Relaxed surfaces of RbY21Ni14Si14Cl14 (R-3)

Miller indices refer to the conventional cell with roughly a = 10.5 Å, c = 47.0 Å. A slab's termination, or an adsorbate's site, needn't be the most stable one. Unless it was free, the lattice is the bulk crystal's, which may come from another functional.

A (0001) slab (28 Cl, 28 Ni, 2 Rb, 28 Si and 42 Y atoms), relaxed in r2SCAN+rVV10:
128
Lattice="10.5068 0 0 0 18.1983 0 0 0 31.4171" pbc="T T F"
Rb 10.498 18.195 7.948
Cl 4.477 0.854 10.229
Cl 0.736 2.129 10.178
Cl 7.519 3.435 10.231
Cl 3.745 4.75 10.24
Cl 0.005 6.049 10.239
Cl 6.758 7.359 10.239
Cl 3.004 8.665 10.239
Cl 9.76 9.971 10.237
Cl 6.006 11.275 10.236
Cl 2.25 12.584 10.235
Cl 9.014 13.902 10.227
Cl 5.246 15.182 10.234
Cl 1.475 16.494 10.176
Cl 8.278 17.772 10.176
Y 5.25 3.032 11.92
Y 1.506 4.351 11.932
Y 8.257 5.634 11.912
Y 4.506 6.934 11.907
Y 0.753 8.235 11.905
Y 7.507 9.534 11.902
Y 3.755 10.832 11.904
Y 0.001 12.133 11.908
Y 6.753 13.432 11.91
Y 3.011 14.717 11.93
Y 5.98 17.325 11.936
Y 2.262 0.435 11.964
Y 8.99 1.744 11.963
Y 9.747 16.015 11.961
Si 6.745 1.295 13.73
Ni 0.749 2.167 13.747
Si 3 2.605 13.733
Si 9.759 3.904 13.731
Si 6.006 5.2 13.721
Si 2.255 6.506 13.726
Si 9.008 7.803 13.719
Si 5.256 9.101 13.718
Si 1.503 10.401 13.72
Si 8.257 11.701 13.717
Si 4.505 12.994 13.724
Si 0.753 14.293 13.73
Si 7.496 15.596 13.729
Ni 1.497 16.461 13.745
Si 3.746 16.89 13.736
Ni 8.249 17.762 13.747
Si 10.503 18.196 13.735
Ni 4.496 0.864 13.764
Ni 7.503 3.465 13.763
Ni 3.753 4.77 13.759
Ni 0.002 6.07 13.761
Ni 6.756 7.368 13.754
Ni 3.004 8.67 13.753
Ni 9.758 9.969 13.753
Ni 6.006 11.266 13.752
Ni 2.253 12.564 13.754
Ni 9.004 13.865 13.758
Ni 5.249 15.161 13.762
Y 2.247 0.428 15.715
Y 9.004 1.728 15.709
Y 5.253 3.033 15.709
Y 1.503 4.338 15.708
Y 8.259 5.638 15.702
Y 4.508 6.94 15.701
Y 0.753 8.239 15.703
Y 7.507 9.54 15.7
Y 3.754 10.834 15.707
Y 0 12.132 15.709
Y 6.753 13.43 15.71
Y 3 14.724 15.717
Y 9.754 16.026 15.714
Y 5.999 17.325 15.716
Si 4.501 0.866 17.696
Ni 6.754 1.297 17.658
Si 0.748 2.162 17.686
Ni 3.004 2.601 17.654
Si 7.507 3.461 17.684
Ni 9.758 3.899 17.67
Si 3.762 4.771 17.687
Ni 6.011 5.202 17.653
Si 0.004 6.069 17.683
Ni 2.258 6.502 17.67
Si 6.76 7.375 17.681
Ni 9.01 7.803 17.672
Si 3.011 8.668 17.688
Ni 5.258 9.103 17.656
Si 9.753 9.971 17.687
Ni 1.502 10.399 17.659
Si 6.001 11.27 17.693
Ni 8.254 11.7 17.663
Si 2.25 12.564 17.7
Ni 4.501 12.998 17.665
Si 9.004 13.864 17.697
Ni 0.749 14.296 17.665
Si 5.251 15.163 17.699
Ni 7.502 15.594 17.664
Si 1.499 16.462 17.699
Ni 3.751 16.896 17.663
Si 8.252 17.758 17.691
Ni 10.505 18.194 17.656
Y 2.249 0.432 19.505
Y 9.001 1.715 19.485
Y 5.257 3.034 19.497
Y 1.517 4.322 19.454
Y 8.245 5.631 19.453
Y 4.526 6.94 19.481
Y 0.76 8.249 19.456
Y 7.496 9.548 19.487
Y 3.754 10.832 19.507
Y 10.505 12.131 19.509
Y 6.752 13.432 19.513
Y 2.999 14.73 19.515
Y 9.754 16.03 19.512
Y 6.001 17.33 19.51
Cl 10.502 0.017 21.178
Cl 6.762 1.316 21.177
Cl 2.988 2.631 21.186
Cl 9.77 3.937 21.239
Cl 6.029 5.212 21.188
Cl 2.229 6.493 21.241
Cl 9.032 7.771 21.241
Cl 5.261 9.082 21.183
Cl 1.493 10.363 21.191
Cl 8.257 11.68 21.182
Cl 4.501 12.99 21.181
Cl 0.747 14.293 21.18
Cl 7.503 15.6 21.178
Cl 3.749 16.906 21.178
Rb 0.009 6.07 23.469

A (3-1-24) slab (56 Cl, 56 Ni, 4 Rb, 56 Si and 84 Y atoms), relaxed in r2SCAN+rVV10:
256
Lattice="16.6607 0 0 6.6259 26.9971 0 0 0 31.3064" pbc="T T F"
Ni 8.344 2.035 8.14
Ni 9.296 5.888 8.14
Ni 10.232 9.755 8.141
Ni 11.189 13.617 8.137
Ni 12.13 17.475 8.141
Ni 13.076 21.328 8.141
Ni 14.021 25.182 8.139
Si 8.026 0.071 9.058
Si 8.97 3.923 9.058
Si 9.923 7.78 9.053
Si 10.867 11.65 9.051
Si 11.807 15.51 9.056
Si 12.756 19.364 9.061
Si 13.702 23.218 9.058
Y 10.472 1.514 9.764
Y 11.406 5.364 9.763
Y 12.334 9.241 9.764
Y 13.299 13.106 9.762
Y 14.25 16.951 9.768
Y 15.198 20.807 9.769
Y 16.149 24.659 9.764
Cl 12.838 2.994 10.305
Cl 13.852 6.869 10.305
Cl 14.775 10.644 10.304
Cl 15.669 14.548 10.308
Cl 16.624 18.408 10.335
Cl 17.561 22.262 10.313
Cl 18.51 26.124 10.308
Y 7.059 2.347 10.709
Y 8.009 6.206 10.705
Y 8.953 10.07 10.703
Y 9.894 13.929 10.706
Y 10.841 17.791 10.71
Y 11.783 21.65 10.708
Y 12.732 25.499 10.71
Rb 16.874 8.128 10.957
Cl 3.182 9.404 11.049
Cl 1.31 1.738 11.112
Cl 2.249 5.618 11.058
Cl 4.145 13.297 11.12
Cl 6.978 24.872 11.134
Ni 11.438 11.504 11.249
Cl 5.035 17.162 11.221
Cl 6.021 20.993 11.153
Ni 9.541 3.79 11.255
Ni 10.497 7.644 11.251
Ni 12.367 15.364 11.254
Ni 13.313 19.223 11.259
Ni 14.264 23.081 11.256
Ni 15.218 26.935 11.256
Y 3.397 3.244 11.895
Y 4.412 7.092 11.885
Y 5.297 10.977 11.89
Y 6.264 14.797 11.863
Y 7.219 18.693 11.869
Y 8.1 22.55 11.901
Y 9.061 26.403 11.874
Si 4.912 0.836 12.246
Si 5.866 4.681 12.25
Si 6.818 8.557 12.238
Si 8.704 16.264 12.243
Si 10.587 23.984 12.245
Si 7.757 12.402 12.25
Si 9.65 20.132 12.257
Si 9.419 1.776 12.404
Si 10.356 5.632 12.402
Si 11.3 9.494 12.404
Si 12.242 13.351 12.4
Si 13.188 17.203 12.403
Si 14.136 21.072 12.404
Si 15.093 24.924 12.401
Y 11.861 3.223 13.018
Y 12.767 7.079 13.035
Y 13.716 10.959 13.036
Y 14.672 14.785 13.011
Y 15.594 18.662 13.012
Y 16.578 22.524 13.009
Y 17.543 26.361 13.016
Ni 5.788 2.665 13.343
Ni 6.748 6.521 13.334
Ni 7.685 10.378 13.336
Ni 8.617 14.239 13.341
Ni 9.561 18.1 13.343
Ni 10.514 21.96 13.344
Ni 11.448 25.815 13.344
Cl 14.206 4.717 13.644
Cl 15.169 8.549 13.64
Cl 16.084 12.392 13.638
Cl 17.055 16.264 13.641
Cl 17.998 20.103 13.64
Cl 18.929 23.97 13.649
Cl 13.262 0.839 13.674
Rb 19.976 17.587 13.938
Y 7.404 0.227 13.975
Y 8.351 4.079 13.975
Y 9.297 7.941 13.974
Y 10.238 11.797 13.976
Y 11.182 15.656 13.977
Y 12.13 19.515 13.978
Y 13.078 23.374 13.974
Cl 2.474 3.477 14.421
Cl 3.416 7.342 14.38
Cl 4.366 11.183 14.41
Cl 5.3 15.052 14.41
Cl 6.247 18.907 14.417
Cl 7.212 22.78 14.443
Cl 8.136 26.633 14.445
Ni 9.963 1.645 14.63
Ni 10.905 5.505 14.63
Ni 11.855 9.36 14.63
Ni 12.785 13.216 14.63
Ni 13.743 17.069 14.628
Ni 14.69 20.928 14.627
Ni 15.633 24.787 14.629
Y 3.948 1.088 15.006
Y 4.867 4.939 15.02
Y 5.822 8.791 14.993
Y 6.763 12.634 15.022
Y 7.733 16.501 15.018
Y 8.661 20.379 15.032
Y 9.621 24.211 15.007
Si 6.351 2.534 15.582
Si 7.296 6.387 15.571
Si 8.242 10.238 15.573
Si 9.186 14.095 15.577
Si 10.134 17.962 15.58
Si 11.085 21.816 15.584
Si 12.033 25.672 15.577
Si 10.788 3.492 15.729
Si 11.731 7.349 15.733
Si 12.678 11.2 15.735
Si 13.622 15.053 15.724
Si 14.567 18.912 15.729
Si 15.514 22.769 15.723
Si 16.466 26.623 15.727
Y 12.241 1.086 16.288
Y 13.211 4.953 16.285
Y 14.152 8.796 16.313
Y 15.106 12.648 16.286
Y 16.025 16.5 16.3
Y 16.979 20.374 16.299
Y 17.938 24.205 16.275
Ni 6.231 0.519 16.679
Ni 7.188 4.372 16.676
Ni 8.119 8.227 16.677
Ni 9.069 12.083 16.676
Ni 10.011 15.942 16.677
Ni 10.967 19.798 16.678
Ni 11.91 23.657 16.679
Cl 14.674 2.536 16.896
Cl 15.608 6.404 16.897
Cl 16.558 10.246 16.927
Cl 17.499 14.11 16.885
Cl 18.463 17.951 16.862
Cl 19.388 21.805 16.864
Cl 20.353 25.677 16.89
Y 8.791 1.931 17.33
Y 9.735 5.791 17.33
Y 10.677 9.647 17.332
Y 11.622 13.509 17.331
Y 12.569 17.36 17.331
Y 13.522 21.211 17.332
Y 14.47 25.07 17.328
Rb 16.658 0.001 17.368
Cl 6.711 16.748 17.632
Cl 2.918 1.324 17.665
Cl 3.89 5.196 17.669
Cl 4.804 9.039 17.666
Cl 5.767 12.87 17.663
Cl 7.671 20.615 17.657
Cl 8.602 24.482 17.667
Ni 11.357 3.349 17.965
Ni 12.288 7.209 17.97
Ni 13.226 11.067 17.972
Ni 14.186 14.922 17.964
Ni 15.151 18.77 17.962
Ni 16.086 22.625 17.963
Ni 17.039 26.484 17.963
Y 5.302 2.803 18.295
Y 6.257 6.629 18.27
Y 7.206 10.508 18.272
Y 8.113 14.365 18.288
Y 9.057 18.224 18.291
Y 10.022 22.061 18.297
Y 11.005 25.922 18.294
Si 6.785 0.385 18.903
Si 7.732 4.237 18.907
Si 8.674 8.094 18.902
Si 9.618 11.956 18.904
Si 10.554 15.811 18.903
Si 11.507 19.661 18.905
Si 12.463 23.513 18.902
Si 16.949 24.452 19.05
Si 11.27 1.324 19.064
Si 12.217 5.186 19.056
Si 13.156 9.031 19.069
Si 14.108 12.906 19.057
Si 15.062 16.751 19.061
Si 16.013 20.601 19.062
Y 13.709 2.79 19.443
Y 14.676 6.611 19.416
Y 15.561 10.496 19.421
Y 16.576 14.344 19.411
Y 17.539 18.181 19.433
Y 18.5 22.035 19.405
Y 19.38 25.892 19.437
Ni 13.287 25.361 20.047
Cl 14.939 0.426 20.086
Ni 7.606 2.224 20.052
Ni 8.535 6.084 20.057
Ni 9.477 9.943 20.055
Ni 10.432 13.797 20.051
Ni 11.381 17.65 20.051
Ni 12.335 21.504 20.05
Cl 15.829 4.291 20.186
Cl 17.725 11.969 20.249
Cl 18.664 15.849 20.194
Cl 19.622 19.713 20.172
Cl 20.578 23.592 20.154
Cl 16.792 8.184 20.257
Rb 3.099 9.46 20.35
Y 10.079 3.658 20.6
Y 11.021 7.518 20.603
Y 11.965 11.381 20.601
Y 12.914 15.241 20.598
Y 13.867 19.086 20.597
Y 14.817 22.934 20.599
Y 15.759 26.794 20.597
Cl 4.305 3.039 20.999
Cl 5.199 6.944 21.003
Cl 6.122 10.718 21.001
Cl 7.136 14.593 21.001
Cl 8.09 18.461 20.998
Cl 9.039 22.323 20.993
Cl 9.976 26.176 20.971
Y 5.724 0.637 21.538
Y 6.675 4.482 21.544
Y 7.64 8.347 21.543
Y 8.568 12.223 21.543
Y 9.501 16.074 21.542
Y 10.45 19.926 21.543
Y 11.402 23.777 21.538
Si 11.004 13.664 22.249
Si 11.948 17.516 22.248
Si 12.898 21.367 22.248
Si 13.844 25.22 22.246
Si 8.167 2.078 22.251
Si 9.106 5.938 22.255
Si 10.051 9.807 22.253
Ni 7.843 0.112 23.166
Ni 8.785 3.971 23.169
Ni 9.742 7.833 23.166
Ni 10.678 11.7 23.167
Ni 11.629 15.553 23.167
Ni 12.578 19.403 23.167
Ni 13.523 23.257 23.166

A (12-32) slab (56 Cl, 56 Ni, 4 Rb, 56 Si and 84 Y atoms), relaxed in r2SCAN+rVV10:
256
Lattice="19.697 0 0 -2.8833 22.1371 0 0 0 30.0781" pbc="T T F"
Ni 6.445 0.096 8.157
Cl 15.923 0.385 8.188
Ni 8.815 3.278 8.169
Cl 18.319 3.547 8.182
Ni 11.208 6.448 8.175
Cl 1.066 6.704 8.215
Ni 13.629 9.599 8.171
Cl 3.461 9.836 8.19
Ni 16.025 12.757 8.171
Cl 5.837 12.979 8.213
Ni -1.262 15.912 8.166
Cl 8.213 16.19 8.165
Ni 1.164 19.067 8.159
Cl 10.629 19.359 8.173
Si 7.832 1.531 9.059
Si 10.2 4.718 9.069
Si 12.616 7.875 9.068
Si 14.999 11.047 9.084
Si 17.405 14.201 9.075
Si 0.12 17.359 9.066
Si 2.535 20.524 9.066
Y 16.132 2.714 9.516
Y 18.559 5.855 9.545
Y 1.188 9.049 9.537
Y 3.614 12.235 9.54
Y 6.071 15.329 9.544
Y 8.477 18.493 9.538
Y 10.878 21.659 9.543
Rb 5.616 8.201 9.855
Y 10.635 1.9 9.987
Y 13.024 5.065 9.985
Y 15.419 8.237 9.983
Y 17.811 11.401 9.989
Y 0.525 14.561 9.984
Y 2.941 17.718 9.982
Y 5.35 20.869 9.983
Y 5.377 0.922 10.515
Y 7.778 4.035 10.541
Y 10.197 7.234 10.546
Y 12.548 10.409 10.539
Y 14.947 13.582 10.54
Y 17.358 16.728 10.522
Y 0.095 19.882 10.509
Si 13.562 2.167 10.7
Si 15.962 5.332 10.696
Si 18.358 8.487 10.708
Si 1.062 11.66 10.701
Si 3.479 14.82 10.71
Si 5.883 17.97 10.7
Si 8.291 21.13 10.71
Ni 8.101 1.329 11.313
Ni 10.486 4.497 11.321
Ni 12.893 7.654 11.318
Ni 15.286 10.828 11.324
Ni 17.69 13.994 11.318
Ni 0.393 17.159 11.314
Ni 2.803 20.318 11.314
Cl 2.788 7.89 11.44
Cl 5.16 11.006 11.443
Cl 17.662 1.553 11.47
Cl 0.352 4.711 11.493
Cl 7.559 14.195 11.491
Cl 9.962 17.357 11.489
Cl 12.383 20.539 11.496
Cl 2.868 0.293 11.822
Cl 5.309 3.463 11.788
Cl 7.664 6.634 11.776
Cl 10.082 9.759 11.81
Cl 14.915 16.115 11.822
Cl -2.389 19.315 11.825
Ni 12.431 0.532 11.87
Ni 14.832 3.697 11.865
Ni 17.219 6.867 11.867
Ni -0.075 10.029 11.863
Cl 12.502 12.934 11.852
Ni 2.331 13.191 11.867
Ni 4.735 16.352 11.866
Ni 7.145 19.505 11.866
Si 9.406 2.828 12.521
Si 11.802 5.985 12.519
Si 14.19 9.158 12.512
Si 16.596 12.336 12.513
Si -0.693 15.491 12.504
Si 1.713 18.651 12.507
Si 4.116 21.815 12.505
Y 15.173 0.931 12.822
Y 17.585 4.115 12.82
Y 0.298 7.245 12.833
Y 2.688 10.429 12.832
Y 5.117 13.58 12.836
Y 7.506 16.734 12.813
Y 9.928 19.881 12.832
Y 12.261 3.15 13.321
Y 14.658 6.319 13.315
Y 17.051 9.488 13.312
Y -0.241 12.654 13.311
Y 2.167 15.814 13.312
Y 4.571 18.97 13.311
Y 6.975 22.125 13.315
Rb -2.859 22.131 13.428
Y 6.917 2.225 13.891
Y 9.331 5.373 13.913
Y 11.713 8.53 13.885
Y 14.137 11.698 13.871
Y 16.529 14.896 13.876
Y -0.752 18.018 13.886
Y 1.669 21.196 13.886
Si 0.217 9.809 14.14
Si 2.627 12.972 14.147
Si 5.025 16.133 14.148
Si 7.427 19.288 14.148
Si 12.716 0.306 14.157
Si 15.114 3.481 14.152
Si 17.517 6.647 14.152
Ni 9.714 2.593 14.78
Cl 19.207 2.862 14.82
Ni 12.114 5.754 14.779
Cl 1.897 6.052 14.834
Ni 14.496 8.933 14.777
Cl 4.29 9.208 14.818
Ni 16.893 12.107 14.778
Cl 6.709 12.374 14.845
Ni -0.393 15.265 14.774
Cl 9.11 15.513 14.834
Ni 2.009 18.424 14.776
Ni 4.423 21.574 14.772
Cl 13.936 21.846 14.821
Cl 11.499 18.664 14.855
Cl 4.5 1.553 15.233
Cl 9.312 7.874 15.244
Cl 16.523 17.4 15.223
Cl -0.784 20.551 15.244
Ni 14.013 1.82 15.3
Cl 6.919 4.719 15.26
Ni 16.41 4.994 15.302
Ni -0.905 8.173 15.299
Cl 11.699 11.065 15.258
Ni 1.495 11.334 15.298
Cl 14.087 14.218 15.257
Ni 3.903 14.49 15.306
Ni 6.317 17.64 15.302
Ni 8.719 20.799 15.305
Si 8.582 0.955 15.931
Si 10.992 4.118 15.938
Si 13.389 7.28 15.926
Si 15.792 10.446 15.926
Si -1.506 13.621 15.921
Si 0.898 16.776 15.931
Si 3.301 19.931 15.93
Y 16.769 2.229 16.207
Y -0.504 5.396 16.193
Y 1.879 8.554 16.165
Y 4.292 11.702 16.187
Y 6.657 14.868 16.192
Y 9.078 18.046 16.192
Y 11.494 21.168 16.202
Rb 11.185 13.933 16.65
Y 11.45 1.273 16.767
Y 13.855 4.439 16.766
Y 16.248 7.607 16.763
Y -1.052 10.777 16.757
Y 1.35 13.939 16.763
Y 3.755 17.094 16.768
Y 6.159 20.25 16.766
Y 6.092 0.347 17.242
Y 8.521 3.498 17.246
Y 10.911 6.682 17.245
Y -1.602 16.183 17.246
Y 13.321 9.812 17.258
Y 15.733 12.996 17.256
Y 0.82 19.33 17.265
Si 14.31 1.591 17.565
Si 16.716 4.768 17.566
Si -0.593 7.942 17.559
Si 1.803 11.099 17.557
Si 4.21 14.249 17.573
Si 6.613 17.413 17.571
Si 9.019 20.573 17.574
Ni 8.878 0.736 18.212
Cl 18.404 0.993 18.226
Ni 11.284 3.898 18.215
Ni 13.687 7.059 18.211
Ni 16.074 10.23 18.213
Ni -1.222 13.395 18.208
Ni 1.18 16.559 18.212
Ni 3.591 19.712 18.212
Cl 1.128 4.168 18.268
Cl 3.545 7.293 18.302
Cl 5.9 10.463 18.29
Cl 8.341 13.634 18.256
Cl 10.715 16.749 18.254
Cl 13.108 19.949 18.256
Cl 6.049 2.921 18.635
Cl 8.421 6.037 18.638
Cl 10.857 9.216 18.585
Cl 13.245 12.374 18.608
Cl 15.64 15.525 18.582
Cl -1.636 18.707 18.589
Cl 0.766 21.869 18.587
Ni 15.62 3.099 18.754
Ni 18.014 6.272 18.76
Ni 0.723 9.43 18.757
Ni 3.108 12.598 18.766
Ni 5.523 15.746 18.765
Ni 7.933 18.905 18.764
Ni 10.333 22.07 18.76
Si 10.147 2.267 19.377
Si 12.548 5.44 19.37
Si 14.944 8.595 19.382
Si 17.344 11.76 19.378
Si 0.035 14.934 19.368
Si 2.442 18.094 19.379
Si 4.847 21.244 19.368
Y 15.959 0.345 19.538
Y 18.358 3.518 19.539
Y 1.012 6.693 19.532
Y 3.431 9.892 19.538
Y 5.832 13.005 19.563
Y 8.23 16.182 19.569
Y 10.665 19.336 19.556
Y 13.095 2.526 20.089
Y 15.487 5.69 20.095
Y 17.882 8.862 20.093
Y 0.574 12.027 20.092
Y 2.976 15.195 20.095
Y 5.385 18.346 20.096
Y 7.801 21.503 20.095
Rb 5.593 5.726 20.223
Y 7.595 1.691 20.538
Y 10.021 4.878 20.541
Y 12.347 8.072 20.533
Y 17.144 14.405 20.535
Y -0.151 17.571 20.54
Y 2.255 20.735 20.534
Y 14.774 11.213 20.562
Si 15.907 2.88 20.994
Si 18.29 6.052 21.01
Si 1.009 9.209 21.009
Si 3.377 12.396 21.019
Si 5.791 15.54 21.012
Si 8.206 18.704 21.012
Si 10.618 21.863 21.004
Cl 5.372 0.948 21.865
Ni 14.881 1.17 21.907
Cl 7.748 4.091 21.888
Ni 17.277 4.328 21.907
Cl 10.143 7.223 21.863
Ni 0.001 7.479 21.903
Cl 12.587 10.38 21.896
Ni 2.395 10.649 21.909
Cl 14.983 13.542 21.89
Ni 4.764 13.831 21.921
Cl 17.394 16.705 21.905
Ni 7.162 16.997 21.919
Cl 0.113 19.874 21.913
Ni 9.588 20.152 21.913

A (0001) slab (14 Cl, 14 Ni, 1 Rb, 14 Si and 21 Y atoms), relaxed in r2SCAN+rVV10 with the first 28 atoms held:
64
Lattice="10.5068 0 0 -5.2534 9.0991 0 0 0 29.1438" pbc="T T F"
Y 5.253 3.033 11.909
Y 1.506 4.351 11.923
Y -2.239 5.619 11.923
Y 0.733 8.228 11.923
Y 2.266 0.437 11.952
Y 8.995 1.744 11.952
Y 4.499 6.918 11.952
Si 0 0 13.734
Si 6.747 1.297 13.729
Si 3.004 2.607 13.729
Si -0.745 3.901 13.733
Si 6.01 5.194 13.729
Si 2.248 6.504 13.733
Si -1.503 7.794 13.733
Ni 4.499 0.866 13.761
Ni 0.753 2.167 13.752
Ni 7.507 3.463 13.761
Ni 3.754 4.77 13.761
Ni 0 6.066 13.765
Ni -3.753 7.363 13.752
Ni 3 8.668 13.752
Y 2.25 0.436 15.708
Y 9.004 1.731 15.708
Y 5.253 3.033 15.709
Y 1.502 4.335 15.71
Y -2.25 5.631 15.71
Y 4.505 6.933 15.708
Y 0.748 8.233 15.71
Rb 0 0 8.02
Cl 4.48 0.858 10.199
Cl 0.747 2.152 10.152
Cl 7.524 3.45 10.199
Cl 3.757 4.79 10.199
Cl 0 6.066 10.207
Cl -3.763 7.376 10.152
Cl 3.016 8.67 10.152
Ni 0 0 17.66
Si 4.502 0.867 17.68
Ni 6.754 1.299 17.664
Si 0.75 2.167 17.68
Ni 3.002 2.601 17.664
Si 7.505 3.465 17.68
Ni -0.751 3.899 17.663
Si 3.754 4.767 17.68
Ni 6.005 5.199 17.664
Si 0 6.066 17.683
Ni 2.252 6.499 17.663
Si -3.752 7.366 17.68
Ni -1.501 7.8 17.663
Si 3.002 8.665 17.68
Y 2.251 0.433 19.507
Y 9.006 1.733 19.507
Y 5.253 3.033 19.507
Y 1.501 4.333 19.507
Y -2.252 5.633 19.507
Y 4.503 6.933 19.507
Y 0.751 8.233 19.507
Cl 0 0 21.156
Cl 6.754 1.3 21.156
Cl 3.002 2.6 21.156
Cl -0.75 3.899 21.156
Cl 6.004 5.199 21.156
Cl 2.252 6.5 21.156
Cl -1.501 7.799 21.156
